Relaxed surfaces of MgZr3N2O4 (P1)

Miller indices refer to the conventional cell with roughly a = 5.7 Å, b = 5.7 Å, c = 5.7 Å, alpha = 56.5°, beta = 56.5°, gamma = 56.5°. A slab's termination, or an adsorbate's site, needn't be the most stable one. Unless it was free, the lattice is the bulk crystal's, which may come from another functional.

A (111) slab (3 Mg, 6 N, 12 O and 9 Zr atoms), relaxed in r2SCAN with the first 10 atoms held:
30
Lattice="5.394 0 0 -2.6631 4.735 0 0 0 28.8147" pbc="T T F"
Zr 0.004 3.185 12.344
O 3.7 0.055 13.204
N 0.777 1.52 13.248
N -1.899 3.376 13.166
Zr 2.701 1.705 14.005
Zr 0.057 0.055 14.679
O 1.874 0.18 15.619
O 4.282 1.565 15.595
O 1.955 3.039 15.57
Mg 0.056 3.146 16.471
Zr -0.04 0.154 7.626
N 3.515 0.255 8.285
O 0.924 1.699 8.4
N 3.479 3.262 8.358
Zr -0.013 3.382 9.189
Zr 2.729 1.743 9.757
O 1.924 0.01 10.674
O -0.862 1.875 10.716
O 1.595 3.227 10.704
Mg 0.013 0.09 11.683
Zr 2.709 1.523 17.231
N 0.82 1.651 18.029
O -1.682 3.138 18.054
N 0.853 4.592 18.079
Zr 0.009 0.026 19.103
Zr 0.075 3.131 19.521
O -0.808 1.483 20.376
O 1.858 3.212 20.41
O -0.968 4.636 20.421
Mg 2.7 1.514 20.671

A (121) slab (4 Mg, 8 N, 16 O and 12 Zr atoms), relaxed in r2SCAN with the first 18 atoms held:
40
Lattice="5.394 0 0 -0.0247 8.0309 0 0 0 26.3856" pbc="T T F"
O 4.494 2.43 11.172
N 0.696 6.432 11.201
Zr 5.321 0.24 11.54
Mg 5.339 4.355 11.559
Zr 2.677 1.962 11.997
Zr 2.599 6.088 11.972
O 1.844 3.896 12.343
N 3.372 7.962 12.255
O 0.926 1.073 13.174
O 4.171 5.087 13.212
O 1.763 6.207 14.028
N 3.384 2.178 14.057
Mg 2.633 0.101 14.415
Zr 2.59 4.017 14.396
Zr 5.287 1.834 14.828
Zr 5.34 5.739 14.853
N 0.666 3.708 15.111
O 4.508 7.673 15.198
O 4.102 5.682 7.671
N 3.384 2.588 8.403
O 1.756 6.896 8.384
Zr 2.776 4.55 8.625
Mg 2.742 0.525 8.896
Zr 0.045 6.242 9.023
Zr 5.212 2.384 9.182
N 0.738 4.188 9.256
O 4.627 0.183 9.492
O 1.507 1.339 10.405
O 3.61 5.208 10.391
O 3.571 4.935 16.017
O 1.532 0.841 16.056
O 4.491 1.946 16.935
N 0.626 5.9 17.025
Mg 0.189 3.702 17.148
Zr 5.19 7.846 17.354
Zr 2.507 5.57 17.601
Zr 2.477 1.405 17.733
O 2.041 3.508 18.037
N 3.331 7.435 18.051
O 0.923 0.757 18.728

A (110) slab (3 Mg, 6 N, 12 O and 9 Zr atoms), relaxed in r2SCAN with the first 10 atoms held:
30
Lattice="5.466 0 0 -0.0953 5.7937 0 0 0 25.2038" pbc="T T F"
O 4.591 1.281 11.406
O 3.533 4.176 11.504
Zr 2.685 0.511 11.8
Zr 0 3.346 11.865
N 1.629 2.091 12.56
O 1.016 4.962 12.613
Mg 0.001 0.768 13.496
Zr 2.75 3.588 13.46
N 4.594 2.806 13.797
O 3.419 5.707 13.791
O 1.644 4.662 7.228
O 0.862 1.718 7.661
Zr 2.575 0.587 8.012
Zr 0.124 3.697 8.01
O 3.825 2.315 8.588
N 4.271 5.228 8.571
Zr 5.367 0.983 9.499
Mg 2.832 3.859 9.655
N 1.833 0.217 9.818
O 0.801 3.212 9.835
O 1.817 3.764 15.234
O 0.799 0.839 15.357
Zr 5.354 3.113 15.838
Zr 2.78 0.119 15.867
N 4.268 4.655 16.55
O 3.758 1.776 16.571
Mg 2.55 3.343 17.214
Zr 0.166 0.405 17.324
O 0.82 2.372 17.532
N 1.717 5.251 17.565

A (011) slab (3 Mg, 6 N, 12 O and 9 Zr atoms), relaxed in r2SCAN with the first 10 atoms held:
30
Lattice="5.4325 0 0 -0.1387 5.7842 0 0 0 25.3029" pbc="T T F"
O 1.766 4.809 11.437
O 0.762 1.949 11.476
Mg 2.718 1.165 11.832
Zr 5.271 4.103 11.823
N 4.203 5.632 12.63
O 3.742 2.796 12.682
Zr 0.009 1.392 13.491
Zr 2.624 4.408 13.521
O 0.735 3.489 13.789
N 1.839 0.557 13.866
O 4.475 2.371 7.628
O 3.436 5.267 7.701
Zr 2.828 1.4 7.981
Mg 5.204 4.325 8.057
N 1.559 2.981 8.613
O 1.056 0.167 8.665
Zr 0.055 1.826 9.524
Zr 2.621 4.529 9.494
O 3.47 0.992 9.883
N 4.477 3.784 9.986
O 4.523 1.561 15.404
O 3.47 4.421 15.401
Mg 0.037 3.86 15.74
Zr 2.523 0.898 15.81
N 1.522 2.466 16.604
O 0.975 5.394 16.692
Zr 5.238 1.366 17.342
Zr 2.82 3.985 17.324
O 3.58 0.182 17.605
N 4.425 3.071 17.941

A (211) slab (4 Mg, 8 N, 16 O and 12 Zr atoms), relaxed in r2SCAN with the first 18 atoms held:
40
Lattice="5.4325 0 0 0.0053 7.9001 0 0 0 26.4699" pbc="T T F"
N 4.35 1.54 11.13
O 0.601 5.571 11.163
Mg 5.229 3.617 11.57
Zr 5.137 7.58 11.616
Zr 2.52 1.982 11.932
Zr 2.49 5.912 12.057
O 1.627 0.122 12.287
O 3.273 4.036 12.323
N 4.07 6.901 13.205
O 0.82 2.903 13.265
O 3.246 1.856 14.046
N 1.567 5.727 14.013
Zr 2.349 3.866 14.498
Mg 2.446 7.803 14.452
Zr 5.169 6.168 14.814
Zr 5.135 2.198 14.94
O 0.485 0.322 15.205
O 4.277 4.308 15.169
O 0.919 2.378 7.617
O 3.366 1.232 8.369
N 1.819 5.336 8.372
Zr 2.376 3.274 8.611
Mg 2.468 7.404 8.889
Zr 5.177 1.726 9.06
O 4.4 3.816 9.215
Zr 0.071 5.568 9.153
O 0.505 7.673 9.383
N 1.434 2.768 10.333
O 3.592 6.614 10.423
N 1.28 3.183 16.123
O 3.435 7.062 16.138
N 4.206 2.081 16.907
O 0.401 6.025 17.003
Mg 4.886 4.217 17.141
Zr 5.009 0.126 17.464
Zr 2.423 2.471 17.657
Zr 2.479 6.472 17.84
O 1.447 0.672 18.08
O 3.049 4.451 18.095
N 3.839 7.392 18.865

A (112) slab (8 Mg, 16 N, 32 O and 24 Zr atoms), relaxed in r2SCAN with the first 36 atoms held:
80
Lattice="5.466 0 0 -0.038 15.682 0 0 0 26.5667" pbc="T T F"
O 0.801 0.613 11.228
N 4.651 4.528 11.225
O 0.782 8.454 11.228
N 4.632 12.369 11.225
Zr 0.057 6.499 11.599
Zr 0.038 14.34 11.599
Zr 5.437 2.648 11.655
Zr 5.418 10.489 11.655
Zr 2.807 4.93 11.975
Zr 2.788 12.771 11.975
Mg 2.753 0.98 12.055
Mg 2.734 8.821 12.055
O 1.877 3.106 12.389
O 3.591 6.929 12.395
O 1.858 10.947 12.389
O 3.572 14.77 12.395
N 4.381 2.026 13.294
O 1.073 5.891 13.273
N 4.362 9.867 13.294
O 1.054 13.732 13.273
N 1.88 0.853 14.111
O 3.476 4.78 14.115
N 1.861 8.694 14.111
O 3.457 12.621 14.115
Zr 2.752 2.825 14.486
Zr 2.647 6.815 14.542
Zr 2.733 10.666 14.486
Zr 2.628 14.656 14.542
Zr 0.036 1.256 14.862
Mg 5.429 5.147 14.941
Zr 0.017 9.097 14.862
Mg 5.41 12.988 14.941
O 0.82 3.254 15.281
O 4.553 7.273 15.275
O 0.801 11.095 15.281
O 4.534 15.114 15.275
N 4.541 1.659 7.634
O 4.498 9.683 7.724
O 2.404 12.249 8.151
N 2.021 0.271 8.321
O 3.443 4.471 8.321
N 1.953 8.231 8.302
Zr 2.977 2.23 8.578
Zr 2.826 10.174 8.633
Zr 2.837 14.199 8.797
Zr 2.808 6.34 8.86
Zr 0.17 0.815 9.016
Zr 0.119 8.684 9.06
Mg 5.285 4.429 9.245
Mg 0.508 12.448 9.331
O 4.782 14.463 9.334
O 4.661 6.825 9.475
O 0.898 2.798 9.56
O 0.896 10.55 9.619
O 3.857 1.717 10.393
N 1.678 5.727 10.386
O 3.787 9.599 10.365
N 1.745 13.648 10.452
O 3.72 9.925 16.073
O 3.799 2.228 16.167
N 1.571 6.12 16.15
N 1.642 14.012 16.179
N 4.562 12.912 16.943
O 0.67 1.14 17.063
Zr 0.099 3.28 17.247
N 4.522 4.976 17.162
O 0.553 9.031 17.166
Zr 5.402 14.765 17.439
Mg 2.617 1.228 17.49
Zr 5.335 7.032 17.46
Zr 4.768 11.038 17.5
Mg 2.463 9.226 17.706
Zr 2.542 5.568 17.837
Zr 2.628 13.318 17.88
O 1.868 3.523 18.091
O 3.47 7.503 18.074
O 3.54 15.311 18.128
N 2.981 11.199 18.33
O 1.052 6.444 18.882
O 1.041 14.082 18.889
